Relaxed structures: GaSb/In0.9375Al0.0625As0.6875Sb0.3125 on In0.75Al0.25As(001)

Each layer is strained to the substrate's lattice, and an alloy is one quasirandom cell.

Bulk In0.9375Al0.0625As0.6875Sb0.3125, strained in its (001) plane (1 Al, 11 As, 15 In and 5 Sb atoms), relaxed in r2SCAN+rVV10:
32
Lattice="8.4584 0 0 0 8.4584 0 0 0 12.8623" pbc="T T T"
In 0.001 4.245 0.594
In 4.235 4.127 0.716
In 0.073 8.447 0.7
In 4.138 0.089 0.826
Sb 2.078 4.236 2.404
Sb 6.387 4.243 2.414
As 2.075 8.437 2.435
Sb 6.365 8.443 2.448
In 2.036 2.036 4.048
In 2.134 6.403 4.132
In 6.431 2.13 4.156
In 6.314 6.325 4.234
As 0.035 2.105 5.712
As 0.021 6.358 5.709
Sb 4.203 2.194 5.782
As 4.198 6.255 5.81
In 0.018 4.223 7.246
In 0.003 0.012 7.258
Al 4.217 4.321 7.35
In 4.228 8.375 7.358
As 2.082 0.013 8.843
As 6.379 0.013 8.837
As 2.186 4.229 8.757
As 6.278 4.23 8.752
In 2.04 6.327 10.315
In 6.423 6.34 10.33
In 2.129 2.14 10.381
In 6.331 2.126 10.395
As 0.012 2.102 11.949
As 0.013 6.363 11.944
As 4.218 2.08 11.974
Sb 4.22 6.368 11.991

A superlattice of the two layers (1 Al, 15 As, 24 Ga, 23 In and 33 Sb atoms), relaxed in r2SCAN:
96
Lattice="8.4584 0 0 0 8.4584 0 0 0 37.9611" pbc="T T T"
Ga 0.029 4.25 0.789
Ga 4.199 4.334 0.835
Ga 0.007 8.444 0.826
Ga 4.226 8.378 0.875
Sb 6.353 4.255 2.336
Sb 2.103 4.257 2.393
Sb 2.105 8.436 2.399
Sb 6.357 8.436 2.385
Ga 2.116 2.117 3.909
Ga 6.341 2.128 3.884
Ga 6.366 6.333 3.935
Ga 2.095 6.346 3.962
Sb 4.235 2.118 5.451
Sb 8.452 2.12 5.45
Sb 4.237 6.341 5.468
Sb 8.453 6.342 5.508
Ga 4.233 0.005 7.007
Ga 8.454 0.016 7.022
Ga 4.231 4.225 7.01
Ga 8.457 4.216 7.024
Sb 2.118 0.005 8.561
Sb 6.34 0.005 8.564
Sb 2.118 4.223 8.557
Sb 6.341 4.223 8.561
Ga 2.116 2.118 10.112
Ga 6.341 2.116 10.11
Ga 2.116 6.338 10.104
Ga 6.341 6.34 10.102
Sb 8.454 6.334 11.649
Sb 4.231 2.12 11.652
Sb 8.455 2.118 11.654
Sb 4.231 6.334 11.655
Ga 4.228 0.003 13.183
Ga 4.239 4.222 13.214
Ga 8.444 4.227 13.213
Ga 0.001 8.454 13.186
Sb 2.116 0.001 14.724
Sb 6.341 0.002 14.723
Sb 2.112 4.219 14.742
Sb 6.342 4.22 14.79
Ga 2.106 2.104 16.29
Ga 6.349 2.076 16.323
Ga 2.128 6.346 16.265
Ga 6.33 6.374 16.299
Sb 4.211 2.069 17.835
Sb 0.016 6.393 17.788
Sb 4.212 6.374 17.831
Sb 0.015 2.063 17.86
In 4.24 4.22 19.544
In 8.456 4.264 19.508
In 0.086 8.415 19.686
In 4.125 8.45 19.675
Sb 2.104 4.252 21.265
Sb 6.363 4.265 21.281
As 2.113 8.403 21.347
Sb 6.328 8.412 21.336
In 2.065 2.04 22.9
In 6.41 2.13 23
In 2.136 6.38 23.037
In 6.308 6.314 23.135
As 0.035 2.104 24.535
Sb 4.208 2.204 24.649
As 0.019 6.353 24.59
As 4.198 6.249 24.699
In 0.005 0.025 26.108
In 0.016 4.207 26.096
Al 4.218 4.316 26.22
In 4.229 8.385 26.214
As 2.184 4.223 27.603
As 6.279 4.223 27.598
As 2.083 0.017 27.691
As 6.38 0.016 27.683
In 2.131 2.142 29.222
In 6.326 2.127 29.234
In 2.053 6.324 29.151
In 6.414 6.337 29.163
As 0.009 2.118 30.768
As 4.217 2.084 30.81
As 0.014 6.354 30.752
Sb 4.224 6.363 30.838
In 0.001 4.252 32.28
In 0.065 8.448 32.336
In 4.239 4.118 32.425
In 4.134 0.098 32.52
Sb 6.39 0.001 34.099
Sb 2.069 4.235 34.096
Sb 6.4 4.243 34.112
As 2.041 8.449 34.077
In 1.989 2.019 35.717
In 6.486 2.118 35.836
In 2.105 6.434 35.776
In 6.342 6.356 35.888
Sb 4.204 2.104 37.383
As 0.026 6.367 37.407
As 4.195 6.376 37.4
As 0.044 2.099 37.467
